Relaxed structures: R32 Ni3S2(10-11) on I-43d Y2C3(100)

4 cells of Ni3S2(10-11) on 1 of Y2C3(100), with [1-10-1] along [001]; the film is strained by +2.7% and +1.7% in the plane and −2.0% along its normal. The learned potential PET-MAD placed the film on the substrate, for up to three pairs of terminations. DFT then relaxed up to 6 Å on each side of the interface, with the rest of the substrate held and the rest of the film rigid, and the same atoms of each slab alone.

The interface (36 C, 36 Ni, 24 S and 24 Y atoms), relaxed in r2SCAN+rVV10:
120
Lattice="8.2206 0 0 0 8.2206 0 0 0 38.4" pbc="T T F"
C 6.581 1.657 7.593
C 5.761 6.549 7.6
C 7.739 2.022 7.935
C 4.598 6.191 7.94
C 2.058 8.212 7.979
Y 4.532 0.466 8.154
Y 7.81 7.745 8.151
C 2.07 0.006 9.276
Y 1.525 2.493 9.317
Y 2.592 5.739 9.327
C 3.798 3.622 9.553
C 0.327 4.603 9.558
C 4.071 2.39 9.904
C 0.041 5.832 9.912
C 6.172 8.219 10.078
Y 6.571 2.431 10.184
Y 5.764 5.786 10.189
C 6.162 0 11.421
Y 3.689 0.425 11.394
Y 0.424 7.795 11.396
C 0.328 2.084 11.526
C 3.777 6.13 11.554
C 1.649 2.013 11.786
C 2.455 6.271 11.785
C 6.17 4.107 12.127
Y 3.683 3.689 12.195
Y 0.426 4.521 12.194
Y 6.578 1.642 13.419
Y 5.753 6.578 13.419
C 6.165 4.11 13.47
C 4.11 0.361 13.832
C 4.11 1.694 13.832
C 0 6.527 13.832
C 0 7.86 13.832
Y 1.654 1.649 14.212
C 2.04 4.101 14.207
Y 2.453 6.557 14.236
Y 4.484 3.717 15.422
Y 7.867 4.497 15.446
C 2.064 4.152 15.576
C 6.54 1.914 15.899
C 4.509 6.123 15.945
C 5.815 6.393 15.878
C 7.859 2.071 16.018
Y 4.476 0.479 16.254
Y 7.788 7.777 16.339
C 2.073 8.125 16.348
Y 1.651 2.386 17.408
Y 2.507 5.711 17.441
C 2.139 8.179 17.69
C 4.082 2.55 17.785
C 0.079 5.758 17.791
C 4.42 3.788 18.057
C 7.955 4.521 18.063
C 5.733 0.057 18.154
Y 5.811 5.791 18.332
Y 6.66 2.485 18.411
C 6.822 0.004 18.875
Y 3.792 0.821 19.617
Y 0.726 7.686 19.641
S 1.221 2.227 20.045
Ni 6.546 8.124 20.863
S 5.714 2.094 21.019
Ni 2.485 3.716 21.012
Ni 6.622 4.095 20.978
S 1.581 5.658 21.024
S 5.653 6.042 21.035
Ni 1.837 0.946 21.702
Ni 7.819 1.946 21.741
Ni 3.601 6.063 21.782
Ni 7.738 6.019 21.901
Ni 3.84 2.003 22.182
S 3.501 8.116 22.784
S 7.772 8.136 22.791
S 3.677 4.037 22.93
S 7.803 3.964 22.927
Ni 1.518 7.051 22.866
Ni 5.636 7.117 22.945
Ni 1.549 2.988 23.075
Ni 5.771 3.062 23.066
Ni 2.698 4.096 24.908
Ni 6.826 4.108 24.913
S 1.682 6.101 24.921
S 5.792 6.131 24.924
Ni 2.66 8.154 24.871
Ni 6.808 8.196 24.852
S 1.672 1.967 24.97
S 5.811 1.981 24.952
Ni 3.735 1.998 25.895
Ni 7.845 1.998 25.895
Ni 3.735 6.109 25.895
Ni 7.845 6.109 25.895
S 3.75 4.053 26.833
S 7.86 4.053 26.833
S 3.75 8.164 26.833
S 7.86 8.164 26.833
Ni 1.66 3.04 26.902
Ni 5.77 3.04 26.902
Ni 1.66 7.151 26.902
Ni 5.77 7.151 26.902
Ni 2.768 0.044 28.781
Ni 6.878 0.044 28.781
Ni 2.768 4.154 28.781
Ni 6.878 4.154 28.781
S 1.711 2.056 28.877
S 5.821 2.056 28.877
S 1.711 6.167 28.877
S 5.821 6.167 28.877
Ni 3.73 2.052 29.869
Ni 7.84 2.052 29.869
Ni 3.73 6.162 29.869
Ni 7.84 6.162 29.869
Ni 1.612 3.255 30.702
Ni 5.722 3.255 30.702
Ni 1.612 7.365 30.702
Ni 5.722 7.365 30.702
S 3.686 4.071 30.816
S 7.796 4.071 30.816
S 3.686 8.181 30.816
S 7.796 8.181 30.816

The slab of I-43d Y2C3(100) alone (36 C and 24 Y atoms), relaxed in r2SCAN+rVV10:
60
Lattice="8.2206 0 0 0 8.2206 0 0 0 25.6" pbc="T T F"
C 6.581 1.657 6.849
C 5.761 6.549 6.857
C 7.739 2.022 7.191
C 4.598 6.191 7.196
C 2.058 8.212 7.235
Y 4.532 0.466 7.41
Y 7.81 7.745 7.407
C 2.07 0.006 8.532
Y 1.525 2.493 8.573
Y 2.592 5.739 8.583
C 3.798 3.622 8.81
C 0.327 4.603 8.815
C 4.071 2.39 9.16
C 0.041 5.832 9.168
C 6.172 8.219 9.334
Y 6.571 2.431 9.44
Y 5.764 5.786 9.445
Y 3.689 0.425 10.65
C 6.162 0 10.677
Y 0.424 7.795 10.652
C 0.328 2.084 10.783
C 3.777 6.13 10.81
C 1.649 2.013 11.042
C 2.455 6.271 11.041
C 6.17 4.107 11.383
Y 0.426 4.521 11.45
Y 3.683 3.689 11.451
Y 6.578 1.642 12.675
C 6.165 4.11 12.727
Y 5.753 6.578 12.675
C 4.11 0.361 13.088
C 4.11 1.694 13.088
C 0 6.527 13.088
C 0 7.86 13.088
Y 1.656 1.65 13.495
C 2.054 4.111 13.46
Y 2.461 6.567 13.482
Y 4.482 3.725 14.704
Y 7.885 4.512 14.702
C 2.066 4.094 14.834
C 6.455 1.775 15.135
C 4.538 6.135 15.141
C 5.863 6.45 15.137
C 7.774 2.095 15.191
Y 4.459 0.412 15.499
Y 7.841 7.799 15.521
C 2.038 0.022 15.553
Y 1.555 2.411 16.628
Y 2.576 5.789 16.628
C 2.157 0.018 16.945
C 0.193 5.653 17.29
Y 6.538 2.445 17.443
C 3.914 2.737 17.374
C 4.511 3.922 17.383
C 7.939 4.402 17.375
Y 5.871 5.881 17.463
C 5.583 0.147 17.862
C 6.822 8.184 18.268
Y 3.575 0.769 18.707
Y 0.683 7.475 18.754

The strained slab of R32 Ni3S2(10-11) alone (36 Ni and 24 S atoms), relaxed in r2SCAN+rVV10:
60
Lattice="8.2206 0 0 0 8.2206 0 0 0 23.04" pbc="T T F"
S 1.663 2.016 6.571
S 5.773 2.017 6.571
S 1.663 6.127 6.571
S 5.773 6.127 6.571
Ni 2.501 4.083 6.699
Ni 6.611 4.084 6.699
Ni 2.501 8.194 6.699
Ni 6.611 8.194 6.699
Ni 3.689 1.962 7.535
Ni 7.799 1.962 7.535
Ni 3.689 6.072 7.535
Ni 7.799 6.072 7.535
S 3.686 3.988 8.523
S 7.796 3.988 8.523
S 3.686 8.098 8.523
S 7.797 8.098 8.523
Ni 1.576 2.931 8.617
Ni 5.686 2.931 8.617
Ni 1.576 7.042 8.617
Ni 5.686 7.042 8.617
Ni 2.698 4.034 10.509
Ni 6.809 4.034 10.509
Ni 2.698 8.144 10.509
Ni 6.809 8.144 10.509
S 1.694 1.945 10.573
S 5.804 1.945 10.573
S 1.694 6.056 10.573
S 5.804 6.056 10.573
Ni 3.742 1.951 11.522
Ni 7.852 1.951 11.522
Ni 3.742 6.061 11.522
Ni 7.852 6.061 11.522
Ni 1.667 2.993 12.53
Ni 5.778 2.993 12.53
S 3.757 4.006 12.46
S 7.868 4.006 12.46
Ni 1.667 7.104 12.53
Ni 5.778 7.104 12.53
S 3.757 8.117 12.46
S 7.868 8.117 12.46
Ni 2.775 4.107 14.408
Ni 6.885 4.107 14.408
Ni 2.775 8.217 14.408
Ni 6.885 8.217 14.408
S 1.718 2.009 14.505
S 5.828 2.009 14.505
S 1.718 6.12 14.505
S 5.828 6.12 14.505
Ni 3.738 2.005 15.496
Ni 7.848 2.005 15.496
Ni 3.738 6.115 15.496
Ni 7.848 6.115 15.496
Ni 1.619 3.208 16.33
Ni 5.73 3.208 16.33
Ni 1.619 7.318 16.33
Ni 5.73 7.318 16.33
S 3.693 4.024 16.444
S 7.803 4.024 16.444
S 3.693 8.134 16.444
S 7.803 8.134 16.444

The interface (36 C, 36 Ni, 24 S and 24 Y atoms), relaxed in r2SCAN+rVV10:
120
Lattice="8.2206 0 0 0 8.2206 0 0 0 38.4" pbc="T T F"
C 6.604 1.637 7.379
C 7.754 2.011 7.751
C 2.134 8.033 7.802
Y 4.481 0.628 7.976
Y 7.898 7.802 8.052
C 1.969 0.031 9.089
Y 1.537 2.527 9.15
Y 2.501 5.798 9.239
C 3.807 3.763 9.328
C 0.306 4.609 9.382
C 4.079 2.503 9.642
C 8.166 5.856 9.595
C 5.821 8.176 9.741
Y 6.561 2.359 9.995
Y 5.7 5.741 10.079
C 6.178 8.147 11.063
Y 3.692 0.452 11.171
Y 0.46 7.822 11.227
C 0.32 2.101 11.38
C 3.724 6.129 11.476
C 1.655 2.048 11.589
C 2.398 6.357 11.592
C 6.151 4.168 11.912
Y 3.68 3.676 11.995
Y 0.388 4.523 11.989
Y 6.578 1.642 13.208
Y 5.753 6.578 13.208
C 6.165 4.11 13.26
C 4.11 0.361 13.621
C 4.11 1.694 13.621
C 0 6.527 13.621
C 0 7.86 13.621
Y 1.642 1.642 14.033
C 2.055 4.11 13.982
Y 2.468 6.578 14.033
Y 4.483 3.708 15.223
Y 7.842 4.493 15.213
C 2.054 4.147 15.346
C 6.506 1.903 15.657
C 7.837 2.069 15.661
C 5.805 6.31 15.693
C 4.515 6.131 15.925
Y 7.873 7.746 16.016
Y 4.511 0.45 16.102
C 2.079 8.109 16.135
Y 1.538 2.415 17.27
Y 2.503 5.76 17.299
C 3.976 2.553 17.545
C 2.028 8.2 17.48
C 0.059 5.692 17.688
C 7.803 4.492 17.765
C 4.284 3.773 17.902
C 6.566 8.148 17.883
Y 6.485 2.443 18.105
Y 5.702 5.767 18.36
C 5.42 0.023 18.456
Y 3.478 0.713 19.436
Y 0.26 7.782 19.363
C 0.194 2.09 19.535
C 1.48 2.123 19.72
S 6.062 4.335 20.915
Ni 7.097 2.191 21.004
S 1.911 4.549 21.079
S 5.935 0.287 21.218
Ni 2.913 6.425 21.159
Ni 6.731 6.451 21.212
Ni 2.541 2.43 21.329
S 1.853 0.017 21.527
Ni 3.994 4.325 22
Ni 8.019 4.344 22.017
Ni 7.952 0.097 22.232
Ni 3.935 0.229 22.253
S 3.896 2.333 23.109
S 7.988 2.302 23.106
S 3.979 6.291 23.149
Ni 5.957 1.303 23.177
Ni 1.863 5.304 23.155
Ni 5.939 5.269 23.215
S 7.976 6.268 23.159
Ni 1.703 1.216 23.322
Ni 2.944 2.307 25.128
Ni 7.048 2.306 25.131
Ni 2.952 6.38 25.111
Ni 7.04 6.387 25.135
S 1.946 0.182 25.217
S 6.05 0.235 25.158
S 1.929 4.325 25.165
S 6.04 4.302 25.197
Ni 3.985 0.207 26.137
Ni 8.095 0.207 26.137
Ni 3.985 4.317 26.137
Ni 8.095 4.317 26.137
Ni 1.91 1.249 27.144
Ni 6.02 1.249 27.144
S 4 2.262 27.075
S 8.11 2.262 27.075
Ni 1.91 5.359 27.144
Ni 6.02 5.359 27.144
S 4 6.373 27.075
S 8.11 6.373 27.075
Ni 3.018 2.363 29.023
Ni 7.128 2.363 29.023
Ni 3.018 6.473 29.023
Ni 7.128 6.473 29.023
S 1.961 0.265 29.12
S 6.071 0.265 29.12
S 1.961 4.375 29.12
S 6.071 4.375 29.12
Ni 3.98 0.261 30.111
Ni 8.091 0.261 30.111
Ni 3.98 4.371 30.111
Ni 8.091 4.371 30.111
Ni 1.862 1.464 30.945
Ni 5.972 1.464 30.945
Ni 1.862 5.574 30.945
Ni 5.972 5.574 30.945
S 3.936 2.28 31.058
S 8.046 2.28 31.058
S 3.936 6.39 31.058
S 8.046 6.39 31.058

The slab of I-43d Y2C3(100) alone (36 C and 24 Y atoms), relaxed in r2SCAN+rVV10:
60
Lattice="8.2206 0 0 0 8.2206 0 0 0 25.92" pbc="T T F"
C 6.604 1.637 6.652
C 7.754 2.011 7.024
C 2.134 8.033 7.075
Y 4.481 0.628 7.249
Y 7.898 7.802 7.325
C 1.969 0.031 8.363
Y 1.537 2.527 8.423
Y 2.501 5.798 8.513
C 3.807 3.763 8.601
C 0.306 4.609 8.655
C 4.079 2.503 8.915
C 8.166 5.856 8.869
C 5.821 8.176 9.014
Y 6.561 2.359 9.268
Y 5.7 5.741 9.353
C 6.178 8.147 10.337
Y 3.692 0.452 10.444
Y 0.46 7.822 10.501
C 0.32 2.101 10.653
C 3.724 6.129 10.75
C 1.655 2.048 10.862
C 2.398 6.357 10.865
C 6.151 4.168 11.186
Y 3.68 3.676 11.268
Y 0.388 4.523 11.262
Y 6.578 1.642 12.481
C 6.165 4.11 12.533
Y 5.753 6.578 12.481
C 4.11 0.361 12.894
C 4.11 1.694 12.894
C 0 6.527 12.894
C 0 7.86 12.894
Y 1.642 1.642 13.307
C 2.055 4.11 13.255
Y 2.468 6.578 13.307
Y 4.438 3.701 14.524
Y 7.835 4.486 14.502
C 2.039 4.134 14.629
C 7.81 2.083 14.939
C 5.838 6.396 14.929
C 6.489 1.806 14.96
C 4.52 6.114 15.001
Y 4.535 0.415 15.339
Y 7.877 7.776 15.286
C 2.102 8.196 15.361
Y 2.495 5.834 16.45
Y 1.507 2.436 16.557
C 1.844 0.006 16.721
C 3.92 2.489 17.097
C 7.745 4.395 17.117
C 0.127 5.557 17.12
C 4.308 3.76 17.182
Y 5.695 5.742 17.237
Y 6.471 2.372 17.332
C 6.596 8.086 17.292
C 5.531 8.177 18.05
Y 0.364 7.702 18.452
Y 3.429 0.691 18.629
C 0.149 2.018 18.868
C 1.3 1.702 19.277

The interface (36 C, 36 Ni, 24 S and 24 Y atoms), relaxed in r2SCAN+rVV10:
120
Lattice="8.2206 0 0 0 8.2206 0 0 0 38.4" pbc="T T F"
C 2.159 0.072 7.429
Y 8.058 7.52 7.586
Y 4.555 0.436 7.832
C 2.156 8.152 8.746
Y 1.766 2.403 8.877
Y 2.536 5.712 8.93
C 4.272 2.475 8.994
C 3.942 3.758 9.005
C 0.419 4.337 8.959
C 8.18 5.581 9.039
C 6.692 0.073 9.205
Y 6.683 2.548 9.669
Y 5.734 5.907 9.74
C 6.064 0.139 10.432
Y 0.422 7.828 10.82
Y 3.635 0.373 10.918
C 0.393 2.1 11.13
C 1.728 1.899 11.23
C 3.739 6.123 11.165
C 2.384 6.237 11.258
C 6.184 4.112 11.529
Y 0.423 4.541 11.643
Y 3.739 3.706 11.654
Y 6.564 1.68 12.841
C 6.16 4.125 12.887
Y 5.752 6.553 12.909
C 4.11 0.361 13.266
C 4.11 1.694 13.266
C 0 6.527 13.266
C 0 7.86 13.266
C 2.055 4.11 13.627
Y 1.642 1.642 13.678
Y 2.468 6.578 13.678
Y 7.874 4.503 14.849
Y 4.492 3.729 14.86
C 2.074 4.084 14.991
C 6.542 1.941 15.355
C 4.502 6.128 15.389
C 5.816 6.385 15.354
C 7.849 2.063 15.452
Y 4.457 0.505 15.695
C 2.066 8.137 15.694
Y 7.802 7.756 15.755
Y 1.646 2.405 16.915
Y 2.568 5.787 16.977
C 1.97 8.192 17.015
C 4.077 2.562 17.236
C 0.117 5.684 17.183
C 4.526 3.746 17.487
C 7.939 4.483 17.47
C 5.719 0.114 17.614
Y 5.819 5.815 17.825
Y 6.696 2.462 18.11
C 6.865 8.171 18.171
Y 0.684 7.773 19.105
Y 3.909 0.629 19.218
C 0.607 2.144 19.176
C 1.864 1.857 19.271
C 3.91 6.248 19.335
C 2.616 6.249 19.46
Ni 5.241 6.172 20.835
S 6.32 4.147 20.873
S 6.372 0 21.1
Ni 5.576 2.035 21.085
Ni 1.563 6.069 21.136
Ni 1.267 1.991 21.155
S 2.274 3.981 21.284
S 2.301 8.139 21.429
Ni 0.167 4.042 22.02
Ni 4.381 3.999 21.994
Ni 0.195 8.081 22.069
Ni 4.404 8.178 22.135
Ni 6.403 5.09 23.002
S 0.25 6.031 23.022
S 4.404 6.061 23.017
S 0.211 1.987 23.081
S 4.419 2.014 23.074
Ni 6.459 0.945 23.17
Ni 2.354 1.024 23.239
Ni 2.384 5.01 23.189
Ni 1.214 6.141 25.045
Ni 5.352 6.137 25.039
Ni 1.205 2.057 25.08
Ni 5.348 2.054 25.067
S 2.231 4.049 25.139
S 6.34 4.096 25.075
S 2.22 8.166 25.135
S 6.338 8.167 25.12
Ni 0.18 4.067 26.069
Ni 4.29 4.067 26.069
Ni 0.18 8.177 26.069
Ni 4.29 8.177 26.069
S 0.164 2.012 27.008
S 4.274 2.012 27.008
S 0.164 6.122 27.008
S 4.274 6.122 27.008
Ni 2.254 0.999 27.077
Ni 6.364 0.999 27.077
Ni 2.254 5.109 27.077
Ni 6.364 5.109 27.077
Ni 1.146 2.112 28.956
Ni 5.257 2.112 28.956
Ni 1.146 6.223 28.956
Ni 5.257 6.223 28.956
S 2.204 0.015 29.052
S 6.314 0.015 29.052
S 2.204 4.125 29.052
S 6.314 4.125 29.052
Ni 0.184 0.01 30.044
Ni 4.294 0.01 30.044
Ni 0.184 4.121 30.044
Ni 4.294 4.121 30.044
Ni 2.302 1.214 30.877
Ni 6.412 1.214 30.877
Ni 2.302 5.324 30.877
Ni 6.412 5.324 30.877
S 0.229 2.03 30.991
S 4.339 2.03 30.991
S 0.229 6.14 30.991
S 4.339 6.14 30.991

The slab of I-43d Y2C3(100) alone (36 C and 24 Y atoms), relaxed in r2SCAN+rVV10:
60
Lattice="8.2206 0 0 0 8.2206 0 0 0 25.6" pbc="T T F"
C 2.159 0.072 6.766
Y 8.058 7.52 6.923
Y 4.555 0.436 7.169
C 2.156 8.152 8.083
Y 1.766 2.403 8.214
C 4.272 2.475 8.331
C 3.942 3.758 8.342
C 0.419 4.337 8.296
Y 2.536 5.712 8.267
C 8.18 5.581 8.376
C 6.692 0.073 8.542
Y 6.683 2.548 9.006
Y 5.734 5.907 9.077
C 6.064 0.139 9.769
Y 0.422 7.828 10.157
Y 3.635 0.373 10.255
C 0.393 2.1 10.467
C 3.739 6.123 10.502
C 1.728 1.899 10.567
C 2.384 6.237 10.595
C 6.184 4.112 10.866
Y 3.739 3.706 10.991
Y 0.423 4.541 10.98
Y 6.564 1.68 12.178
C 6.16 4.125 12.224
Y 5.752 6.553 12.246
C 4.11 0.361 12.603
C 4.11 1.694 12.603
C 0 6.527 12.603
C 0 7.86 12.603
Y 1.642 1.642 13.015
C 2.055 4.11 12.964
Y 2.468 6.578 13.015
Y 4.487 3.729 14.238
Y 7.853 4.509 14.229
C 2.059 4.111 14.327
C 6.531 1.889 14.647
C 7.852 2.099 14.75
C 5.799 6.337 14.67
C 4.47 6.142 14.766
C 2.053 0.043 14.993
Y 4.531 0.452 15.036
Y 7.792 7.785 15.049
Y 1.665 2.413 16.242
Y 2.449 5.83 16.245
C 2.068 0.008 16.331
C 4.115 2.407 16.614
C 8.218 5.826 16.615
C 4.478 3.648 16.836
C 7.859 4.584 16.836
Y 6.71 2.465 17.079
Y 5.624 5.769 17.082
C 6.187 0.007 17.183
Y 3.737 0.454 18.308
Y 0.378 7.78 18.318
C 6.165 0.008 18.485
C 0.516 2.058 18.488
C 3.598 6.176 18.491
C 1.681 1.694 18.829
C 2.432 6.539 18.833
